Relaxed point defects in AgGaTeSe (I212121)

Each is one defect in a periodic cell, named by the atoms that it adds and removes. Nearby atoms may have rearranged, and its site needn't be the most stable one. Unless it was free, the lattice is the bulk crystal's, which may come from another functional.

One interstitial Ag atom (Ag33Ga32Se32Te32, charge +1), relaxed in r2SCAN+rVV10:
129
Lattice="-12.1082 0 11.4378 12.1082 0 11.4378 0 12.5695 11.4378" pbc="T T T"
Te -1.584 0.016 2.836
Ga 2.988 1.524 4.335
Ga -3.043 1.57 4.341
Ag -0.07 4.745 4.494
Se -4.546 0.235 5.716
Se 1.496 0.197 5.72
Se -1.523 2.89 5.712
Ga -0.003 1.563 7.072
Te 1.452 3.16 8.527
Te -7.499 0.026 8.59
Te -1.452 0.032 8.6
Te 4.618 0.021 8.596
Te -4.609 3.169 8.566
Te -1.465 6.307 8.606
Ga 0.015 4.713 10.036
Ga -6.067 4.707 10.076
Ga 6.043 4.713 10.055
Ga -0.004 11.014 10.053
Ag -9.134 1.576 10.186
Ag -3.094 1.569 10.213
Ag 2.984 1.584 10.184
Ag 9.008 1.585 10.187
Ag -3.087 7.859 10.24
Ag 2.975 7.869 10.199
Se -7.561 3.338 11.427
Se -1.471 3.327 11.391
Se 4.54 3.364 11.413
Se 1.519 6.026 11.427
Se -1.507 9.654 11.411
Se -4.544 6.025 11.492
Ag 0.058 7.879 12.641
Ag -6.005 1.607 12.717
Ag 0.052 1.597 12.709
Ag 6.088 1.613 12.678
Ga -2.934 4.657 12.753
Ga 3.047 4.703 12.795
Te -7.635 0.008 14.272
Te -1.604 0.033 14.26
Te 4.473 0.031 14.267
Te -10.552 3.157 14.333
Te -4.443 3.178 14.318
Te 1.592 3.171 14.32
Te 7.627 3.17 14.316
Te -7.798 6.307 14.256
Ag -4.893 6.305 14.323
Te -1.545 6.304 14.269
Te 4.476 6.297 14.275
Te 1.592 9.435 14.296
Te -4.409 9.478 14.336
Ga -3.03 1.551 15.813
Ga 3.018 1.567 15.797
Ga 3.025 7.848 15.788
Ga -2.939 7.898 15.84
Ga 9.061 7.853 15.786
Ag -6.338 4.564 15.916
Ag -0.023 4.723 15.93
Ag 6.007 4.726 15.934
Ag -6.086 11.033 15.908
Ag -0.017 11.006 15.89
Ag 6.009 10.999 15.931
Se -4.542 0.208 17.15
Se -1.505 2.888 17.145
Se -4.525 6.518 17.128
Se -7.56 9.198 17.139
Se 1.517 0.217 17.152
Se -7.655 2.822 17.23
Se 4.53 2.9 17.164
Se -10.631 6.536 17.156
Se 1.519 6.508 17.157
Se 7.569 6.503 17.16
Se -1.476 9.223 17.201
Se 4.534 9.175 17.166
Ag -2.964 4.727 18.369
Ag 3.071 4.736 18.411
Ag 9.124 4.722 18.397
Ag -9.062 4.785 18.396
Ag -3.011 11.043 18.425
Ag 3.072 11.013 18.414
Ga -6.024 1.545 18.525
Ga 0.011 1.559 18.512
Ga 6.056 1.579 18.521
Ga 0.031 7.85 18.533
Ga 6.064 7.847 18.518
Ga -6.055 7.864 18.509
Te -1.457 0.034 20.029
Te -4.606 3.178 19.965
Te 1.435 3.162 19.985
Te -7.5 6.32 20.023
Te -1.466 6.319 20.014
Te 4.613 6.307 20.047
Te -10.67 9.448 19.988
Te -4.609 9.441 19.989
Te 1.448 9.45 20.011
Te 7.502 9.427 20.009
Ga -0.055 4.688 21.477
Ga -6.071 10.995 21.5
Ga -0.021 11 21.511
Ga 6.062 11.002 21.495
Ag 2.924 7.795 21.639
Ag -3.072 7.867 21.646
Se 4.451 9.699 22.787
Se -1.538 3.349 22.863
Se -4.55 6.034 22.867
Se 1.451 6 22.876
Se -7.566 9.642 22.861
Se -1.526 9.654 22.869
Se -10.604 12.33 22.876
Se -4.564 12.322 22.885
Se 7.547 12.331 22.882
Se 1.488 12.35 22.87
Ag 0.029 1.601 24.121
Ag -6.012 7.869 24.122
Ag 0.026 7.887 24.124
Ga 2.973 4.629 24.17
Ga -3.032 4.703 24.229
Ag 5.895 8.117 24.184
Ga -9.071 10.991 24.217
Ga -3.035 10.992 24.233
Ga 3.011 11.036 24.235
Ga 9.116 11.022 24.19
Te -1.597 6.306 25.702
Te 1.55 9.485 25.739
Te -4.482 9.452 25.752
Ga 2.953 7.927 27.269
Ag -0.073 11.042 27.367
Se -1.535 9.191 28.586
Ag 3.069 11.014 29.844
Ag -2.999 11.008 29.853
Ga -0.03 7.874 29.967
